Relaxed structures: Fm-3m KCl(110) on F-43m GaP(110)

3 cells of KCl(110) on 4 of GaP(110), with [1-1-2] along [1-10]; the film is strained by +0.6% and +0.6% in the plane and −0.3% along its normal. The learned potential PET-MAD placed the film on the substrate, for up to three pairs of terminations. DFT then relaxed up to 6 Å on each side of the interface, with the rest of the substrate held and the rest of the film rigid, and the same atoms of each slab alone.

The interface (27 Cl, 40 Ga, 27 K and 40 P atoms), relaxed in r2SCAN+rVV10:
134
Lattice="7.6854 0 0 0 10.8689 0 0 0 51.2" pbc="T T F"
P 3.837 1.202 6.628
P 7.679 1.202 6.628
P 3.837 6.637 6.628
P 7.679 6.637 6.628
Ga 1.916 2.338 7.228
Ga 5.758 2.338 7.228
Ga 1.916 7.773 7.228
Ga 5.758 7.773 7.228
Ga -0.001 0.001 8.677
Ga 3.842 0.001 8.677
Ga -0.001 5.435 8.677
Ga 3.842 5.435 8.677
P 1.919 4.078 8.763
P 5.762 4.078 8.763
P 1.919 9.512 8.763
P 5.762 9.512 8.763
P -0.001 1.336 10.655
P 3.842 1.336 10.655
Ga 1.922 2.704 10.692
Ga 5.765 2.704 10.692
P -0.001 6.77 10.655
P 3.842 6.77 10.655
Ga 1.922 8.138 10.692
Ga 5.765 8.138 10.692
Ga 0 0 12.591
Ga 3.843 0 12.591
P 1.921 4.076 12.591
P 5.764 4.076 12.591
Ga 0 5.434 12.591
Ga 3.843 5.434 12.591
P 1.921 9.51 12.591
P 5.764 9.51 12.591
P 0 1.359 14.512
P 3.843 1.359 14.512
Ga 1.921 2.717 14.512
Ga 5.764 2.717 14.512
P 0 6.793 14.512
P 3.843 6.793 14.512
Ga 1.921 8.152 14.512
Ga 5.764 8.152 14.512
Ga 0 0 16.433
Ga 3.843 0 16.433
P 1.921 4.076 16.433
P 5.764 4.076 16.433
Ga 0 5.434 16.433
Ga 3.843 5.434 16.433
P 1.921 9.51 16.433
P 5.764 9.51 16.433
P 0 1.359 18.355
P 3.843 1.359 18.355
Ga 1.921 2.717 18.355
Ga 5.764 2.717 18.355
P 0 6.793 18.355
P 3.843 6.793 18.355
Ga 1.921 8.152 18.355
Ga 5.764 8.152 18.355
Ga 7.675 10.856 20.249
P 1.921 4.06 20.286
P 5.763 4.072 20.297
Ga 0.002 5.432 20.284
Ga 3.839 5.426 20.257
P 1.918 9.496 20.291
P 5.768 9.472 20.299
Ga 3.854 10.845 20.252
P 3.867 1.368 22.168
P 7.661 1.407 22.155
Ga 1.935 2.706 22.235
P 0.006 6.747 22.241
P 3.83 6.81 22.191
Ga 5.752 2.78 22.295
Ga 5.79 8.125 22.271
Ga 1.887 8.15 22.253
Ga 7.664 10.523 23.635
Ga 3.825 5.049 23.691
Ga 3.864 10.501 23.693
Ga 0.036 5.229 24.058
P 1.935 3.87 24.26
P 1.909 9.416 24.26
P 5.776 9.358 24.302
P 5.746 3.961 24.354
Cl 0.362 6.397 26.028
K 3.426 2.524 26.867
K 5.262 6.693 26.932
K 0.415 9.737 27.148
Cl 5.822 0.839 27.172
Cl 3.012 8.376 27.482
Cl 1.788 1.062 29.122
Cl 4.304 4.561 29.057
K 6.881 2.745 29.209
K 1.718 6.412 29.232
Cl 6.806 8.111 29.326
K 4.378 10.105 29.359
K 3.042 2.787 31.396
Cl 0.463 4.569 31.378
K 5.543 6.365 31.432
K 0.495 10.03 31.388
Cl 5.634 1.028 31.476
Cl 3.016 8.199 31.482
Cl 1.753 0.967 33.621
K 6.877 2.778 33.621
Cl 4.315 4.59 33.621
K 1.753 6.401 33.621
Cl 6.877 8.213 33.621
K 4.315 10.024 33.621
Cl 5.596 0.967 35.821
K 3.034 2.778 35.821
Cl 0.472 4.59 35.821
K 5.596 6.401 35.821
Cl 3.034 8.213 35.821
K 0.472 10.024 35.821
Cl 1.753 0.967 38.021
K 6.877 2.778 38.021
Cl 4.315 4.59 38.021
K 1.753 6.401 38.021
Cl 6.877 8.213 38.021
K 4.315 10.024 38.021
Cl 5.596 0.967 40.221
K 3.034 2.778 40.221
Cl 0.472 4.59 40.221
K 5.596 6.401 40.221
Cl 3.034 8.213 40.221
K 0.472 10.024 40.221
Cl 1.756 0.965 42.447
Cl 4.318 4.588 42.447
Cl 6.879 8.211 42.447
K 6.883 2.78 42.456
K 1.759 6.402 42.456
K 4.321 10.025 42.456
K 3.035 2.773 44.52
K 5.597 6.396 44.52
K 0.473 10.019 44.52
Cl 5.604 0.967 44.572
Cl 0.48 4.59 44.572
Cl 3.042 8.213 44.572

The strained slab of Fm-3m KCl(110) alone (27 Cl and 27 K atoms), relaxed in r2SCAN+rVV10:
54
Lattice="7.6854 0 0 0 10.8689 0 0 0 30.72" pbc="T T F"
Cl 5.606 0.957 6.615
Cl 0.482 4.58 6.615
Cl 3.044 8.203 6.615
K 3.04 2.768 6.669
K 5.602 6.391 6.669
K 0.479 10.014 6.669
Cl 1.758 0.96 8.741
K 6.883 2.772 8.727
Cl 4.32 4.583 8.741
K 1.76 6.395 8.727
Cl 6.881 8.206 8.741
K 4.321 10.018 8.727
Cl 5.599 0.961 10.961
K 3.038 2.771 10.969
Cl 0.475 4.584 10.961
K 5.6 6.394 10.969
Cl 3.037 8.207 10.961
K 0.477 10.017 10.969
Cl 1.756 0.961 13.155
K 6.879 2.772 13.155
Cl 4.317 4.583 13.155
K 1.756 6.395 13.155
Cl 6.879 8.207 13.155
K 4.317 10.018 13.155
Cl 5.598 0.961 15.355
K 3.036 2.772 15.355
Cl 0.474 4.583 15.355
K 5.598 6.395 15.355
Cl 3.036 8.207 15.355
K 0.474 10.018 15.355
Cl 1.756 0.961 17.554
K 6.879 2.772 17.554
Cl 4.317 4.583 17.554
K 1.756 6.395 17.554
Cl 6.879 8.207 17.554
K 4.317 10.018 17.554
Cl 5.598 0.961 19.754
K 3.036 2.772 19.754
Cl 0.474 4.583 19.754
K 5.598 6.395 19.754
Cl 3.036 8.207 19.754
K 0.474 10.018 19.754
Cl 1.758 0.959 21.981
K 6.885 2.773 21.99
Cl 4.32 4.582 21.981
K 1.762 6.396 21.99
Cl 6.882 8.205 21.981
K 4.323 10.019 21.99
Cl 5.606 0.961 24.105
K 3.038 2.767 24.053
Cl 0.483 4.584 24.105
K 5.599 6.39 24.053
Cl 3.045 8.207 24.105
K 0.476 10.013 24.053
